Relaxed structures: Cr(110) on HfO2(−111) (baddeleyite structure)

The metal film is strained to fit the substrate, and the learned potential PET-MAD placed it. DFT then relaxed the substrate's upper half and the film's two nearest planes, with the rest of the film rigid.

The substrate's slab alone (24 Hf and 48 O atoms), relaxed in r2SCAN+rVV10:
72
Lattice="3.222 6.5133 0 -10.1822 6.5133 0 0 0 27.0827" pbc="T T F"
O -8.479 8.103 5.5
O -1.777 8.103 5.5
O -2.051 2.442 5.941
O -5.531 8.955 5.941
O -3.516 5.781 6.031
O -6.996 12.294 6.031
Hf -0.054 1.502 6.378
O 0.093 3.618 6.381
Hf -3.534 8.015 6.378
O -3.387 10.131 6.381
Hf -1.897 4.388 6.647
Hf -5.377 10.902 6.647
O -7.236 5.974 6.684
O -0.534 5.974 6.684
Hf -5.298 5.097 6.925
Hf 1.404 5.097 6.925
Hf -7.126 8.026 6.936
Hf -0.423 8.026 6.936
O -3.848 3.661 7.434
O -7.328 10.174 7.434
O -5.13 7.061 7.64
O 1.572 7.061 7.64
O -9.065 7.959 7.983
O -2.363 7.959 7.983
O -1.662 4.091 8.615
O -5.142 10.605 8.615
O -5.583 4.788 8.985
O 1.119 4.788 8.985
O -6.85 8.24 9.221
O -0.148 8.24 9.221
Hf -3.614 3.913 9.527
Hf -7.094 10.426 9.527
O -3.41 5.942 9.63
O -6.89 12.456 9.63
Hf -5.354 6.828 9.787
Hf 1.348 6.828 9.787
Hf -8.824 7.497 9.957
Hf -2.122 7.497 9.957
O -0.588 1.893 10.106
O -4.068 8.407 10.106
Hf -0.399 3.931 10.23
Hf -3.879 10.444 10.23
O -7.306 6.084 10.524
O -0.604 6.084 10.524
O -8.597 9.545 10.762
O -1.895 9.545 10.762
O -2.34 3.739 11.138
O -5.82 10.252 11.138
O -5.107 6.379 11.766
O 1.595 6.378 11.766
O -9.039 7.266 12.1
O -2.337 7.266 12.1
O -0.149 4.163 12.325
O -3.629 10.677 12.325
Hf 1.307 2.723 12.814
Hf -7.043 6.307 12.821
Hf -0.341 6.307 12.821
Hf -2.173 9.236 12.814
Hf -2.098 3.433 13.105
O -6.939 8.36 13.067
O -0.237 8.36 13.067
Hf -5.578 9.947 13.105
O -4.087 4.203 13.366
Hf -3.934 6.32 13.368
Hf 2.768 6.32 13.368
O -7.567 10.716 13.366
O -0.474 2.035 13.71
O -3.954 8.548 13.71
O -1.943 5.381 13.814
O -5.423 11.894 13.814
O -5.691 6.234 14.253
O 1.012 6.234 14.253

The strained film alone (56 Cr atoms), relaxed in r2SCAN+rVV10:
56
Lattice="3.222 6.5133 0 -10.1822 6.5133 0 0 0 27.0827" pbc="T T F"
Cr -0.248 1.007 16.489
Cr -2.66 1.937 16.489
Cr -0.782 3.798 16.489
Cr -3.194 4.729 16.489
Cr -5.606 5.659 16.489
Cr 1.096 5.659 16.489
Cr -8.018 6.59 16.489
Cr -1.316 6.59 16.489
Cr -3.728 7.52 16.489
Cr -6.14 8.45 16.489
Cr -8.552 9.381 16.489
Cr -1.85 9.381 16.489
Cr -4.262 10.311 16.489
Cr -6.674 11.242 16.489
Cr -0.514 2.403 18.56
Cr -2.926 3.333 18.56
Cr -5.338 4.263 18.56
Cr 1.364 4.263 18.56
Cr -7.75 5.194 18.56
Cr -1.048 5.194 18.56
Cr -3.46 6.124 18.56
Cr -5.872 7.055 18.56
Cr 0.83 7.055 18.56
Cr -8.285 7.985 18.56
Cr -1.582 7.985 18.56
Cr -3.994 8.916 18.56
Cr -6.406 9.846 18.56
Cr -6.941 12.638 18.56
Cr -0.247 1.007 20.636
Cr -2.659 1.937 20.635
Cr -0.781 3.798 20.636
Cr -3.193 4.729 20.635
Cr -5.605 5.659 20.636
Cr 1.097 5.659 20.635
Cr -8.017 6.59 20.635
Cr -1.315 6.59 20.636
Cr -3.727 7.52 20.635
Cr -6.139 8.451 20.636
Cr -8.551 9.381 20.635
Cr -1.849 9.381 20.636
Cr -4.261 10.312 20.635
Cr -6.673 11.242 20.636
Cr -0.514 2.403 22.718
Cr -2.926 3.333 22.718
Cr -5.338 4.264 22.718
Cr 1.364 4.264 22.718
Cr -7.75 5.194 22.718
Cr -1.048 5.194 22.718
Cr -3.46 6.124 22.718
Cr -5.872 7.055 22.718
Cr 0.83 7.055 22.718
Cr -8.284 7.985 22.718
Cr -1.582 7.985 22.718
Cr -3.994 8.916 22.718
Cr -6.406 9.846 22.718
Cr -6.94 12.638 22.718
